Relaxed surfaces of K2CaSnO4 (C2/m)

Miller indices refer to the conventional cell with roughly a = 12.4 Å, b = 3.3 Å, c = 5.9 Å, beta = 100.0°. A slab's termination, or an adsorbate's site, needn't be the most stable one. Unless it was free, the lattice is the bulk crystal's, which may come from another functional.

A (31-1) slab with H added as an adsorbate (3 Ca, 1 H, 6 K, 12 O and 3 Sn atoms), relaxed in RPBE with the first 14 atoms held:
25
Lattice="6.9013 0 0 3.427 7.4001 0 0 0 21.1572" pbc="T T F"
K 3.395 0.59 6.399
O 1.896 2.89 6.526
K 6.804 0.425 6.574
O 4.944 2.76 6.817
O 4.885 5.645 6.849
Ca 6.842 4.197 6.87
Sn 3.415 4.171 7.047
O 8.685 5.752 7.16
K 1.654 2.099 9.246
O 3.276 4.289 9.171
O 7.017 4.387 9.189
Ca 5.121 5.826 9.329
Sn 8.571 5.826 9.329
K 5.16 2.153 9.411
O 10.117 7.296 9.456
O 6.97 7.341 9.587
O 8.539 5.916 11.516
O 5.192 5.875 11.735
Sn 6.719 7.302 11.734
Ca 0.025 0.05 11.764
O 1.925 1.479 11.862
K 3.44 3.78 12.124
K 7.009 3.864 12.233
O 5.387 1.764 12.396
H 4.998 1.543 13.258

A (31-1) slab with H added as an adsorbate (3 Ca, 1 H, 6 K, 12 O and 3 Sn atoms, net moment 1 μB), relaxed in RPBE with the first 14 atoms held:
25
Lattice="6.9013 0 0 3.427 7.4001 0 0 0 21.1572" pbc="T T F"
K 3.395 0.59 6.399
O 1.896 2.89 6.526
K 6.804 0.425 6.574
O 4.944 2.76 6.817
O 4.885 5.645 6.849
Ca 6.842 4.197 6.87
Sn 3.415 4.171 7.047
O 8.685 5.752 7.16
K 1.654 2.099 9.246
O 3.276 4.289 9.171
O 7.017 4.387 9.189
Ca 5.121 5.826 9.329
Sn 8.571 5.826 9.329
K 5.16 2.153 9.411
O 10.119 7.296 9.45
O 6.974 7.336 9.591
O 8.546 5.907 11.507
O 5.191 5.871 11.726
Sn 6.716 7.288 11.742
Ca 6.927 0.059 11.758
O 1.938 1.482 11.838
K 3.467 3.78 12.117
K 7.032 3.857 12.247
O 5.434 1.804 12.401
H 4.957 1.505 13.193

A (31-1) slab with H added as an adsorbate (3 Ca, 1 H, 6 K, 12 O and 3 Sn atoms, net moment 1 μB), relaxed in RPBE with the first 14 atoms held:
25
Lattice="6.9013 0 0 3.427 7.4001 0 0 0 21.1572" pbc="T T F"
K 3.395 0.59 6.399
O 1.896 2.89 6.526
K 6.804 0.425 6.574
O 4.944 2.76 6.817
O 4.885 5.645 6.849
Ca 6.842 4.197 6.87
Sn 3.415 4.171 7.047
O 8.685 5.752 7.16
K 1.654 2.099 9.246
O 3.276 4.289 9.171
O 7.017 4.387 9.189
Ca 5.121 5.826 9.329
Sn 8.571 5.826 9.329
K 5.16 2.153 9.411
O 10.142 7.263 9.46
O 6.977 7.346 9.601
O 8.489 5.864 11.502
Ca 6.878 0.025 11.77
Sn 3.637 0.196 11.755
O 1.887 1.369 11.867
O 4.844 5.524 11.944
K 6.885 3.701 11.999
O 5.133 1.555 12.05
K 3.283 3.563 12.559
H 5.456 5.92 12.595

A (31-1) slab (3 Ca, 6 K, 12 O and 3 Sn atoms), relaxed in RPBE with the first 14 atoms held:
24
Lattice="6.9013 0 0 3.427 7.4001 0 0 0 21.1572" pbc="T T F"
K 3.395 0.59 6.399
O 1.896 2.89 6.526
K 6.804 0.425 6.574
O 4.944 2.76 6.817
O 4.885 5.645 6.849
Ca 6.842 4.197 6.87
Sn 3.415 4.171 7.047
O 8.685 5.752 7.16
K 1.654 2.099 9.246
O 3.276 4.289 9.171
O 7.017 4.387 9.189
Ca 5.121 5.826 9.329
Sn 8.571 5.826 9.329
K 5.16 2.153 9.411
O 10.126 7.264 9.47
O 6.965 7.362 9.487
O 8.458 5.9 11.497
Sn 3.4 0.081 11.61
Ca 6.876 0.055 11.788
O 1.87 1.49 11.84
O 5.359 6.007 11.808
O 4.919 1.363 12.13
K 6.912 3.827 12.084
K 3.421 3.663 12.257
